Relaxed structures from a DFT study of an O vacancy holding one H in amorphous Ga2O3

They can include metastable forms and reference structures, such as a clean host or a free molecule. Learned potentials proposed many of the starting structures, and made any amorphous part.

A periodic cell (Ga72HO107, charge +1), relaxed in r2SCAN:
180
Lattice="12.8758 0 0 0 12.8758 0 0 0 12.8758" pbc="T T T"
O 1.671 0.776 0.14
O 0.02 3.163 0.063
Ga 10.999 9.496 0.137
O 2.957 3.46 0.169
O 7.829 6.2 0.335
O 1.256 11.012 0.339
Ga 1.086 7.617 0.457
Ga 11.303 2.207 0.688
Ga 3.832 7.805 0.768
O 12.595 8.768 0.837
Ga 1.51 2.46 0.862
O 12.012 0.462 0.994
Ga 4.71 3.107 0.952
O 2.523 6.494 1.006
O 8.261 12.082 0.957
O 4.611 1.221 1.147
O 10.724 4.418 1.111
Ga 6.919 10.787 1.14
Ga 6.669 7.407 1.194
O 6.311 4.069 1.268
O 9.496 2.087 1.423
Ga 12.212 5.424 1.392
O 7.559 9.042 1.366
O 10.384 9.413 1.895
Ga 8.796 0.525 2.142
O 4.753 8.637 2.117
Ga 1.299 10.595 2.124
O 5.559 11.439 2.176
Ga 2.634 5.166 2.301
O 0.769 4.844 2.423
O 11.438 6.734 2.495
Ga 5.465 0.377 2.586
O 11.701 2.385 2.598
O 3.844 3.751 2.551
Ga 11.919 8.512 2.637
O 1.533 2.344 2.733
O 6.258 6.46 2.743
Ga 11.944 0.259 2.845
O 7.134 1.17 2.788
Ga 6.985 4.745 2.823
Ga 8.812 9.241 2.821
O 2.827 11.211 2.771
O 1.039 8.792 2.891
Ga 9.965 3.227 2.993
O 8.815 4.761 3.02
Ga 4.308 10.301 3.144
O 12.814 11.411 3.138
O 10.145 12.791 3.278
Ga 0.076 3.392 3.529
Ga 10.11 6.025 3.646
O 3.329 6.333 3.552
O 8.887 7.548 3.621
O 8.021 10.685 3.554
Ga 3.136 2.464 3.797
Ga 4.944 7.344 3.822
O 4.377 1.007 3.948
O 11.165 4.409 4.04
O 6.455 3.702 4.275
O 9.217 2.163 4.394
Ga 2.005 8.38 4.426
O 11.461 9.136 4.386
Ga 7.37 2.039 4.524
O 3.791 8.834 4.455
O 12.224 0.906 4.608
O 6.277 8.418 4.688
Ga 12.622 10.526 4.789
O 4.703 11.205 4.855
Ga 10.337 0.706 5.06
Ga 7.763 7.441 5.131
O 6.919 0.306 5.242
O 2.218 1.415 5.184
O 3.081 3.822 5.202
Ga 7.794 11.464 5.166
O 0.387 3.849 5.306
Ga 3.63 12.763 5.329
Ga 3.214 5.644 5.377
O 10.787 6.494 5.389
O 1.69 6.869 5.406
O 5.063 6.138 5.485
O 1.173 9.602 5.577
Ga 5.264 9.661 5.749
Ga 10.625 8.27 5.819
Ga 0.617 0.308 5.885
Ga 11.831 4.954 5.851
O 7.877 5.717 5.892
O 9.348 12.109 5.946
Ga 6.31 4.577 5.985
O 12.112 11.705 6.084
O 2.099 11.997 6.1
Ga 1.718 2.921 6.242
O 8.832 8.553 6.163
O 6.864 10.472 6.467
O 6.907 2.692 6.553
O 10.357 1.398 6.845
Ga 6.286 0.863 6.876
O 4.521 0.438 7.008
Ga 1.943 10.393 7.128
O 0.503 1.61 7.178
Ga 1.415 7.06 7.234
O 4.614 8.652 7.16
O 12.789 6.014 7.291
O 11.354 9.112 7.284
O 11.024 4.179 7.413
O 3.071 6.096 7.379
Ga 5.075 6.842 7.523
Ga 9.295 0.074 7.626
Ga 7.593 9.167 7.613
O 5.458 4.99 7.651
O 6.999 7.377 7.748
Ga 11.603 10.951 7.741
Ga 8.355 6.057 7.757
O 2.19 3.382 7.96
O 7.636 0.655 8.095
Ga 11.051 2.471 8.141
O 1.538 8.641 8.147
O 3.481 10.77 8.201
O 0.55 11.069 8.234
Ga 7.822 2.684 8.324
O 10.029 6.673 8.421
O 7.857 4.533 8.601
Ga 11.568 5.551 8.606
Ga 3.881 12.55 8.589
O 10.492 12.1 8.698
Ga 1.251 2.044 8.914
Ga 2.648 4.944 8.855
Ga 10.588 8.476 8.925
O 8.931 9.254 8.889
Ga 4.58 9.315 8.97
O 6.415 9.899 9.136
O 2.233 0.381 9.166
O 9.432 2.291 9.203
O 6.214 2.598 9.346
O 12.316 2.303 9.434
Ga 5.863 4.424 9.37
O 4.759 7.426 9.43
Ga 0.371 9.204 9.496
H 1.613 5.84 9.583
O 11.546 10.043 9.653
O 12.17 7.602 9.79
Ga 1.033 11.998 9.752
O 5.249 12.595 9.84
O 4.008 4.354 9.951
O 12.109 4.995 10.288
Ga 7.824 9.726 10.338
O 1.571 2.99 10.565
O 1.418 10.337 10.553
Ga 10.784 11.684 10.637
Ga 5.751 1.53 10.797
O 6.426 5.462 10.828
O 4.175 9.755 10.763
O 12.629 12.675 10.818
Ga 5.808 7.193 10.9
Ga 9.131 1.931 11.026
Ga 12.605 3.303 11.018
O 7.466 8.083 11.119
O 9.037 10.838 11.066
Ga 5.174 11.255 11.107
O 3.902 1.404 11.201
Ga 3.321 3.194 11.224
Ga 11.622 6.598 11.284
O 7.404 0.943 11.353
O 9.906 5.8 11.361
O 9.878 0.305 11.478
O 10.777 2.805 11.757
O 8.309 3.482 11.89
O 10.373 8.147 11.948
O 5.42 3.168 12.001
Ga 8.806 7.152 11.978
Ga 2.598 10.305 11.954
Ga 8.271 12.281 11.961
O 6.67 10.975 12.116
O 11.421 11.077 12.342
Ga 9.827 4.311 12.403
Ga 6.804 4.422 12.356
O 3.836 11.639 12.385
Ga 0.036 12.292 12.644
O 12.808 6.286 12.702
O 5.317 7.296 12.72
O 2.495 8.647 12.711
Ga 3.43 0.483 12.756

A periodic cell (Ga72HO107, charge +1), relaxed in HSE06:
180
Lattice="12.8758 0 0 0 12.8758 0 0 0 12.8758" pbc="T T T"
O 0.023 3.145 0.049
Ga 11.015 9.482 0.15
O 1.676 0.774 0.15
O 2.958 3.45 0.158
O 7.827 6.216 0.337
O 1.241 11.008 0.342
Ga 1.093 7.61 0.437
Ga 11.31 2.213 0.697
Ga 3.835 7.81 0.766
O 12.607 8.753 0.85
Ga 1.511 2.457 0.859
Ga 4.707 3.105 0.946
O 12.012 0.463 1.001
O 2.525 6.505 1.016
O 8.252 12.095 0.953
O 4.611 1.222 1.148
O 10.74 4.415 1.1
Ga 6.918 10.796 1.141
Ga 6.668 7.415 1.196
O 6.3 4.081 1.266
O 9.505 2.093 1.433
Ga 12.21 5.434 1.393
O 7.553 9.052 1.376
O 10.394 9.401 1.902
Ga 8.792 0.535 2.135
O 4.75 8.635 2.118
Ga 1.294 10.597 2.128
O 5.567 11.442 2.188
Ga 2.634 5.171 2.306
O 0.768 4.85 2.414
O 3.83 3.747 2.537
O 11.441 6.734 2.5
Ga 5.461 0.381 2.587
O 11.704 2.388 2.605
Ga 11.929 8.506 2.649
O 1.532 2.361 2.728
O 6.263 6.464 2.741
Ga 11.932 0.25 2.849
O 7.131 1.171 2.791
Ga 6.99 4.75 2.818
Ga 8.817 9.24 2.819
O 2.832 11.194 2.753
O 1.03 8.809 2.916
Ga 9.971 3.229 2.998
O 8.821 4.762 3.012
Ga 4.311 10.299 3.146
O 12.814 11.411 3.145
O 10.134 12.806 3.275
Ga 0.079 3.403 3.52
Ga 10.111 6.025 3.645
O 3.341 6.323 3.556
O 8.891 7.551 3.626
O 8.037 10.677 3.567
Ga 3.13 2.466 3.794
Ga 4.947 7.341 3.822
O 4.367 1.004 3.943
O 11.164 4.414 4.037
O 6.473 3.71 4.277
O 9.216 2.17 4.398
Ga 2.01 8.394 4.438
O 3.797 8.831 4.449
O 11.47 9.131 4.394
Ga 7.372 2.043 4.52
O 12.213 0.885 4.61
O 6.275 8.406 4.696
Ga 12.627 10.521 4.792
O 4.693 11.196 4.86
Ga 10.332 0.717 5.061
Ga 7.768 7.441 5.133
O 6.92 0.314 5.243
O 2.218 1.419 5.178
O 3.066 3.829 5.192
Ga 7.8 11.471 5.166
O 0.377 3.844 5.3
Ga 3.631 12.765 5.333
Ga 3.221 5.646 5.381
O 10.79 6.492 5.385
O 1.712 6.882 5.413
O 5.066 6.131 5.491
O 1.185 9.616 5.582
Ga 5.271 9.657 5.747
Ga 11.829 4.952 5.849
Ga 10.627 8.265 5.818
Ga 0.614 0.306 5.883
O 7.876 5.722 5.898
O 9.345 12.13 5.942
Ga 6.316 4.584 5.989
O 12.123 11.693 6.092
O 2.098 12.005 6.096
Ga 1.713 2.919 6.233
O 8.838 8.544 6.165
O 6.876 10.463 6.455
O 6.898 2.699 6.555
Ga 6.285 0.874 6.871
O 10.364 1.399 6.854
O 4.525 0.434 7.01
Ga 1.939 10.405 7.133
O 0.516 1.607 7.169
Ga 1.421 7.056 7.237
O 4.628 8.655 7.164
O 12.789 6.019 7.284
O 11.35 9.11 7.281
O 11.034 4.181 7.415
O 3.073 6.094 7.383
Ga 5.086 6.848 7.529
Ga 9.298 0.08 7.625
Ga 7.598 9.164 7.607
O 5.465 5 7.657
O 7.006 7.378 7.742
Ga 11.604 10.946 7.743
Ga 8.355 6.058 7.759
O 2.188 3.377 7.95
O 7.64 0.668 8.079
O 1.522 8.64 8.142
Ga 11.034 2.482 8.15
O 3.481 10.77 8.194
O 0.549 11.069 8.24
Ga 7.811 2.689 8.326
O 10.032 6.666 8.419
O 7.852 4.535 8.596
Ga 11.575 5.555 8.6
Ga 3.877 12.548 8.589
O 10.477 12.08 8.692
Ga 2.65 4.933 8.847
Ga 1.249 2.04 8.901
Ga 10.592 8.469 8.914
O 8.934 9.236 8.885
Ga 4.592 9.321 8.97
O 6.425 9.898 9.129
O 2.226 0.375 9.169
O 9.421 2.3 9.207
O 6.21 2.602 9.348
O 12.316 2.302 9.423
Ga 5.854 4.423 9.374
O 4.78 7.435 9.435
Ga 0.368 9.203 9.492
H 1.604 5.834 9.569
O 11.546 10.038 9.646
O 12.163 7.604 9.794
Ga 1.027 11.995 9.757
O 5.234 12.595 9.846
O 4 4.346 9.953
O 12.103 4.992 10.283
Ga 7.831 9.711 10.323
O 1.565 2.987 10.55
O 1.412 10.334 10.553
Ga 10.77 11.674 10.637
Ga 5.751 1.538 10.8
O 6.413 5.452 10.837
O 4.171 9.77 10.752
O 12.621 12.656 10.825
Ga 5.819 7.188 10.906
Ga 9.13 1.927 11.027
Ga 12.603 3.297 11.009
O 7.476 8.077 11.118
O 9.015 10.843 11.054
Ga 5.165 11.261 11.115
O 3.907 1.407 11.21
Ga 3.306 3.185 11.217
O 7.402 0.946 11.347
Ga 11.622 6.593 11.28
O 9.912 5.801 11.377
O 9.865 0.296 11.465
O 10.778 2.796 11.758
O 8.317 3.48 11.9
O 5.431 3.157 12.005
Ga 8.813 7.153 11.987
O 10.379 8.139 11.966
Ga 2.588 10.305 11.953
Ga 8.259 12.282 11.956
O 6.655 10.994 12.129
O 11.405 11.064 12.344
Ga 9.838 4.304 12.399
Ga 6.807 4.409 12.357
O 3.818 11.641 12.378
Ga 0.015 12.281 12.648
O 12.806 6.288 12.699
O 5.32 7.314 12.72
O 2.499 8.645 12.704
Ga 3.429 0.485 12.759
